Relaxed surfaces of Ta3GeRu12Ga10 (Cmmm)

Miller indices refer to the conventional cell with roughly a = 4.4 Å, b = 38.7 Å, c = 4.4 Å. A slab's termination, or an adsorbate's site, needn't be the most stable one. Unless it was free, the lattice is the bulk crystal's, which may come from another functional.

A (010) slab (10 Ga, 1 Ge, 12 Ru and 3 Ta atoms), relaxed in r2SCAN:
26
Lattice="4.3411 0 0 0 4.3452 0 0 0 32.7286" pbc="T T F"
Ga 0 0 7.502
Ga 2.171 2.173 7.505
Ru 2.171 0 8.754
Ru 0 2.173 8.754
Ga 0 0 10.375
Ta 2.171 2.173 10.418
Ru 2.171 0 11.893
Ru 0 2.173 11.893
Ga 0 0 13.355
Ga 2.171 2.173 13.37
Ru 2.171 0 14.838
Ru 0 2.173 14.839
Ta 0 0 16.364
Ge 2.171 2.173 16.364
Ru 2.171 0 17.89
Ru 0 2.173 17.89
Ga 0 0 19.374
Ga 2.171 2.173 19.358
Ru 2.171 0 20.836
Ru 0 2.173 20.835
Ta 2.171 2.173 22.31
Ga 0 0 22.354
Ru 2.171 0 23.974
Ru 0 2.173 23.974
Ga 0 0 25.226
Ga 2.171 2.173 25.224

A (010) slab with H added as an adsorbate (20 Ga, 2 Ge, 1 H, 24 Ru and 6 Ta atoms), relaxed in r2SCAN with the first 40 atoms held:
53
Lattice="4.3411 4.3452 0 -4.3411 4.3452 0 0 0 32.7286" pbc="T T F"
Ga 0 0 6.252
Ga -2.171 2.173 6.255
Ga 2.171 2.173 6.255
Ga 0 4.345 6.252
Ru 0 2.173 7.504
Ru -2.171 4.345 7.504
Ru 2.171 4.345 7.504
Ru 0 6.518 7.504
Ga 0 0 9.125
Ga 0 4.345 9.125
Ta -2.171 2.173 9.168
Ta 2.171 2.173 9.168
Ru 0 2.173 10.643
Ru -2.171 4.345 10.643
Ru 2.171 4.345 10.643
Ru 0 6.518 10.643
Ga 0 0 12.105
Ga -2.171 2.173 12.12
Ga 2.171 2.173 12.12
Ga 0 4.345 12.105
Ru 0 2.173 13.589
Ru -2.171 4.345 13.588
Ru 2.171 4.345 13.588
Ru 0 6.518 13.589
Ta 0 0 15.114
Ge -2.171 2.173 15.114
Ge 2.171 2.173 15.114
Ta 0 4.345 15.114
Ru 0 2.173 16.64
Ru -2.171 4.345 16.64
Ru 2.171 4.345 16.64
Ru 0 6.518 16.64
Ga 0 0 18.124
Ga -2.171 2.173 18.108
Ga 2.171 2.173 18.108
Ga 0 4.345 18.124
Ru 0 2.173 19.585
Ru -2.171 4.345 19.586
Ru 2.171 4.345 19.586
Ru 0 6.518 19.585
Ga 0 0 21.148
Ta -2.17 2.173 21.061
Ta 2.171 2.173 21.061
Ga 0 4.345 21.12
Ru 0 2.16 22.716
Ru -2.184 4.345 22.717
Ru 2.184 4.345 22.716
Ru 0 6.53 22.716
Ga 0 4.345 23.943
Ga -2.17 2.172 23.951
Ga 2.171 2.173 23.951
Ga 0 0 24.237
H 0 0 25.796

A (010) slab with H added as an adsorbate (20 Ga, 2 Ge, 1 H, 24 Ru and 6 Ta atoms), relaxed in r2SCAN with the first 40 atoms held:
53
Lattice="4.3411 4.3452 0 -4.3411 4.3452 0 0 0 32.7286" pbc="T T F"
Ga 0 0 6.252
Ga -2.171 2.173 6.255
Ga 2.171 2.173 6.255
Ga 0 4.345 6.252
Ru 0 2.173 7.504
Ru -2.171 4.345 7.504
Ru 2.171 4.345 7.504
Ru 0 6.518 7.504
Ga 0 0 9.125
Ga 0 4.345 9.125
Ta -2.171 2.173 9.168
Ta 2.171 2.173 9.168
Ru 0 2.173 10.643
Ru -2.171 4.345 10.643
Ru 2.171 4.345 10.643
Ru 0 6.518 10.643
Ga 0 0 12.105
Ga -2.171 2.173 12.12
Ga 2.171 2.173 12.12
Ga 0 4.345 12.105
Ru 0 2.173 13.589
Ru -2.171 4.345 13.588
Ru 2.171 4.345 13.588
Ru 0 6.518 13.589
Ta 0 0 15.114
Ge -2.171 2.173 15.114
Ge 2.171 2.173 15.114
Ta 0 4.345 15.114
Ru 0 2.173 16.64
Ru -2.171 4.345 16.64
Ru 2.171 4.345 16.64
Ru 0 6.518 16.64
Ga 0 0 18.124
Ga -2.171 2.173 18.108
Ga 2.171 2.173 18.108
Ga 0 4.345 18.124
Ru 0 2.173 19.585
Ru -2.171 4.345 19.586
Ru 2.171 4.345 19.586
Ru 0 6.518 19.585
Ta -2.16 2.173 21.047
Ta 2.16 2.173 21.047
Ga 0 0.027 21.092
Ga 0 4.318 21.092
Ru 0 6.518 22.592
Ru -2.17 4.345 22.742
Ru 2.171 4.345 22.743
Ru 0 2.173 22.885
Ga 0 4.448 23.958
Ga -2.062 6.518 23.979
Ga 2.062 6.518 23.979
Ga 0 8.587 23.958
H -0.002 2.173 24.519

A (010) slab with CO added as an adsorbate (1 C, 20 Ga, 2 Ge, 1 O, 24 Ru and 6 Ta atoms), relaxed in r2SCAN with the first 40 atoms held:
54
Lattice="4.3411 4.3452 0 -4.3411 4.3452 0 0 0 32.7286" pbc="T T F"
Ga 0 0 6.252
Ga -2.171 2.173 6.255
Ga 2.171 2.173 6.255
Ga 0 4.345 6.252
Ru 0 2.173 7.504
Ru -2.171 4.345 7.504
Ru 2.171 4.345 7.504
Ru 0 6.518 7.504
Ga 0 0 9.125
Ga 0 4.345 9.125
Ta -2.171 2.173 9.168
Ta 2.171 2.173 9.168
Ru 0 2.173 10.643
Ru -2.171 4.345 10.643
Ru 2.171 4.345 10.643
Ru 0 6.518 10.643
Ga 0 0 12.105
Ga -2.171 2.173 12.12
Ga 2.171 2.173 12.12
Ga 0 4.345 12.105
Ru 0 2.173 13.589
Ru -2.171 4.345 13.588
Ru 2.171 4.345 13.588
Ru 0 6.518 13.589
Ta 0 0 15.114
Ge -2.171 2.173 15.114
Ge 2.171 2.173 15.114
Ta 0 4.345 15.114
Ru 0 2.173 16.64
Ru -2.171 4.345 16.64
Ru 2.171 4.345 16.64
Ru 0 6.518 16.64
Ga 0 0 18.124
Ga -2.171 2.173 18.108
Ga 2.171 2.173 18.108
Ga 0 4.345 18.124
Ru 0 2.173 19.585
Ru -2.171 4.345 19.586
Ru 2.171 4.345 19.586
Ru 0 6.518 19.585
Ga 0 0 21.11
Ta -2.171 2.173 21.058
Ta 2.171 2.173 21.058
Ga 0 4.345 21.111
Ru 0 2.156 22.727
Ru -2.188 4.346 22.728
Ru 2.188 4.346 22.727
Ru 0 6.536 22.728
Ga -2.171 2.174 23.967
Ga 2.171 2.173 23.967
Ga 0 4.346 23.952
Ga 0 0.001 24.062
C -0.002 0.008 26.104
O 0 0.004 27.244

A (010) slab with CO added as an adsorbate (1 C, 20 Ga, 2 Ge, 1 O, 24 Ru and 6 Ta atoms), relaxed in r2SCAN with the first 40 atoms held:
54
Lattice="4.3411 4.3452 0 -4.3411 4.3452 0 0 0 32.7286" pbc="T T F"
Ga 0 0 6.252
Ga -2.171 2.173 6.255
Ga 2.171 2.173 6.255
Ga 0 4.345 6.252
Ru 0 2.173 7.504
Ru -2.171 4.345 7.504
Ru 2.171 4.345 7.504
Ru 0 6.518 7.504
Ga 0 0 9.125
Ga 0 4.345 9.125
Ta -2.171 2.173 9.168
Ta 2.171 2.173 9.168
Ru 0 2.173 10.643
Ru -2.171 4.345 10.643
Ru 2.171 4.345 10.643
Ru 0 6.518 10.643
Ga 0 0 12.105
Ga -2.171 2.173 12.12
Ga 2.171 2.173 12.12
Ga 0 4.345 12.105
Ru 0 2.173 13.589
Ru -2.171 4.345 13.588
Ru 2.171 4.345 13.588
Ru 0 6.518 13.589
Ta 0 0 15.114
Ge -2.171 2.173 15.114
Ge 2.171 2.173 15.114
Ta 0 4.345 15.114
Ru 0 2.173 16.64
Ru -2.171 4.345 16.64
Ru 2.171 4.345 16.64
Ru 0 6.518 16.64
Ga 0 0 18.124
Ga -2.171 2.173 18.108
Ga 2.171 2.173 18.108
Ga 0 4.345 18.124
Ru 0 2.173 19.585
Ru -2.171 4.345 19.586
Ru 2.171 4.345 19.586
Ru 0 6.518 19.585
Ga 0 0.052 21.12
Ta -2.119 2.173 21.07
Ta 2.119 2.173 21.07
Ga 0 4.293 21.12
Ru 0 6.518 22.627
Ru -2.171 4.345 22.696
Ru 2.171 4.345 22.696
Ga 0 4.518 24.021
Ga -1.997 6.518 24.041
Ga 1.997 6.518 24.041
Ga 0 8.518 24.021
Ru 0 2.173 24.342
C 0 2.173 26.183
O 0 2.173 27.337

A (010) slab (20 Ga, 2 Ge, 24 Ru and 6 Ta atoms), relaxed in HSE06+D4 with the first 40 atoms held:
52
Lattice="4.3411 4.3452 0 -4.3411 4.3452 0 0 0 32.7286" pbc="T T F"
Ga 0 0 6.252
Ga -2.171 2.173 6.255
Ga 2.171 2.173 6.255
Ga 0 4.345 6.252
Ru 0 2.173 7.504
Ru -2.171 4.345 7.504
Ru 2.171 4.345 7.504
Ru 0 6.518 7.504
Ga 0 0 9.125
Ga 0 4.345 9.125
Ta -2.171 2.173 9.168
Ta 2.171 2.173 9.168
Ru 0 2.173 10.643
Ru -2.171 4.345 10.643
Ru 2.171 4.345 10.643
Ru 0 6.518 10.643
Ga 0 0 12.105
Ga -2.171 2.173 12.12
Ga 2.171 2.173 12.12
Ga 0 4.345 12.105
Ru 0 2.173 13.589
Ru -2.171 4.345 13.588
Ru 2.171 4.345 13.588
Ru 0 6.518 13.589
Ta 0 0 15.114
Ge -2.171 2.173 15.114
Ge 2.171 2.173 15.114
Ta 0 4.345 15.114
Ru 0 2.173 16.64
Ru -2.171 4.345 16.64
Ru 2.171 4.345 16.64
Ru 0 6.518 16.64
Ga 0 0 18.124
Ga -2.171 2.173 18.108
Ga 2.171 2.173 18.108
Ga 0 4.345 18.124
Ru 0 2.173 19.585
Ru -2.171 4.345 19.586
Ru 2.171 4.345 19.586
Ru 0 6.518 19.585
Ta -2.171 2.173 21.016
Ta 2.171 2.173 21.016
Ga 0 0 21.054
Ga 0 4.345 21.054
Ru 0 2.173 22.667
Ru -2.171 4.345 22.667
Ru 2.171 4.345 22.667
Ru 0 6.518 22.667
Ga 0 0 23.894
Ga -2.171 2.173 23.898
Ga 2.171 2.173 23.898
Ga 0 4.345 23.894

A (010) slab with H added as an adsorbate (20 Ga, 2 Ge, 1 H, 24 Ru and 6 Ta atoms), relaxed in HSE06+D4 with the first 40 atoms held:
53
Lattice="4.3411 4.3452 0 -4.3411 4.3452 0 0 0 32.7286" pbc="T T F"
Ga 0 0 6.252
Ga -2.171 2.173 6.255
Ga 2.171 2.173 6.255
Ga 0 4.345 6.252
Ru 0 2.173 7.504
Ru -2.171 4.345 7.504
Ru 2.171 4.345 7.504
Ru 0 6.518 7.504
Ga 0 0 9.125
Ga 0 4.345 9.125
Ta -2.171 2.173 9.168
Ta 2.171 2.173 9.168
Ru 0 2.173 10.643
Ru -2.171 4.345 10.643
Ru 2.171 4.345 10.643
Ru 0 6.518 10.643
Ga 0 0 12.105
Ga -2.171 2.173 12.12
Ga 2.171 2.173 12.12
Ga 0 4.345 12.105
Ru 0 2.173 13.589
Ru -2.171 4.345 13.588
Ru 2.171 4.345 13.588
Ru 0 6.518 13.589
Ta 0 0 15.114
Ge -2.171 2.173 15.114
Ge 2.171 2.173 15.114
Ta 0 4.345 15.114
Ru 0 2.173 16.64
Ru -2.171 4.345 16.64
Ru 2.171 4.345 16.64
Ru 0 6.518 16.64
Ga 0 0 18.124
Ga -2.171 2.173 18.108
Ga 2.171 2.173 18.108
Ga 0 4.345 18.124
Ru 0 2.173 19.585
Ru -2.171 4.345 19.586
Ru 2.171 4.345 19.586
Ru 0 6.518 19.585
Ta -2.17 2.173 21.027
Ta 2.171 2.173 21.027
Ga 0 0 21.111
Ga 0 4.345 21.072
Ru 0 2.165 22.662
Ru -2.179 4.345 22.663
Ru 2.178 4.345 22.662
Ru 0 6.525 22.662
Ga -2.17 2.172 23.891
Ga 2.171 2.173 23.891
Ga 0 4.345 23.877
Ga 0 0 24.158
H 0 0 25.727

A (010) slab with CO added as an adsorbate (1 C, 20 Ga, 2 Ge, 1 O, 24 Ru and 6 Ta atoms), relaxed in HSE06+D4 with the first 40 atoms held:
54
Lattice="4.3411 4.3452 0 -4.3411 4.3452 0 0 0 32.7286" pbc="T T F"
Ga 0 0 6.252
Ga -2.171 2.173 6.255
Ga 2.171 2.173 6.255
Ga 0 4.345 6.252
Ru 0 2.173 7.504
Ru -2.171 4.345 7.504
Ru 2.171 4.345 7.504
Ru 0 6.518 7.504
Ga 0 0 9.125
Ga 0 4.345 9.125
Ta -2.171 2.173 9.168
Ta 2.171 2.173 9.168
Ru 0 2.173 10.643
Ru -2.171 4.345 10.643
Ru 2.171 4.345 10.643
Ru 0 6.518 10.643
Ga 0 0 12.105
Ga -2.171 2.173 12.12
Ga 2.171 2.173 12.12
Ga 0 4.345 12.105
Ru 0 2.173 13.589
Ru -2.171 4.345 13.588
Ru 2.171 4.345 13.588
Ru 0 6.518 13.589
Ta 0 0 15.114
Ge -2.171 2.173 15.114
Ge 2.171 2.173 15.114
Ta 0 4.345 15.114
Ru 0 2.173 16.64
Ru -2.171 4.345 16.64
Ru 2.171 4.345 16.64
Ru 0 6.518 16.64
Ga 0 0 18.124
Ga -2.171 2.173 18.108
Ga 2.171 2.173 18.108
Ga 0 4.345 18.124
Ru 0 2.173 19.585
Ru -2.171 4.345 19.586
Ru 2.171 4.345 19.586
Ru 0 6.518 19.585
Ta -2.17 2.173 21.013
Ta 2.171 2.173 21.013
Ga 0 0 21.06
Ga 0 4.345 21.057
Ru 0 2.163 22.67
Ru -2.181 4.346 22.67
Ru 2.18 4.346 22.67
Ru 0 6.529 22.67
Ga -2.17 2.173 23.89
Ga 2.171 2.173 23.89
Ga 0 4.346 23.884
Ga -4.34 4.344 23.951
C -0.015 0.02 26.036
O -0.03 0.04 27.166
